Computed properties of Mg2PbPBr3 (P4/mmm)

Mg2PbPBr3 was built from Mg2SnPCl3 (P4/mmm; itself a randomly generated crystal) by replacing Cl by Br, then replacing Sn by Pb.

How was it computed?
Structure relaxed by LDA in the program Quantum ESPRESSO. Relaxed separately: the machine-learned potential PET-OMAD-S and PBEsol (GPAW).

Computing times, on virtual CPUs of a shared server
Method | k-points | One run
LDA (Quantum ESPRESSO) | 6×6×6 | 2.1 min on 4 CPUs
PBEsol (GPAW) | 6×6×6 | not given
LAK (VASP) | 6×6×6 | not given
PET-OMAD-S | n/a | under 1 s on 1 CPU
One run is the wall time to compute the 7-atom cell from scratch, at fixed geometry with those k-points, plus any analysis of its bands, orbitals and charges, which differs between methods.

A machine-learned potential finds that this structure, once disturbed, distorts and gains at least 108 meV per atom. The density of states is a broadened average over interpolated bands, and can be 20% or more from the value at the Fermi level itself. The formation energy's elemental references include the Br2 molecule and orthorhombic P.

What does the calculation predict?
Method | Formation energy (eV/atom) | Volume per atom (Å³) | Bulk modulus (GPa) | Density of states at E_F (states/eV per atom)
LDA | −1.005 | 25.30 | n/a | 0.13
PET-OMAD-S | −0.899 | 26.02 | 43 | n/a
PBEsol | −0.905 | 26.17 | n/a | 0.12

It has no band gap in LDA.

What is known of its stability?
At 0 K, PET-OMAD-S finds a vibration that is very soft or unstable.

Where are the atoms?
The crystal is tetragonal (P4/mmm). Its primitive cell in extended XYZ format, in Å:
7
Lattice="5.6056 0 0 0 5.6056 0 0 0 5.6361" pbc="T T T"
Mg 0 2.803 0
Mg 2.803 0 0
P 2.803 2.803 0
Br 0 2.803 2.818
Br 0 0 0
Br 2.803 0 2.818
Pb 2.803 2.803 2.818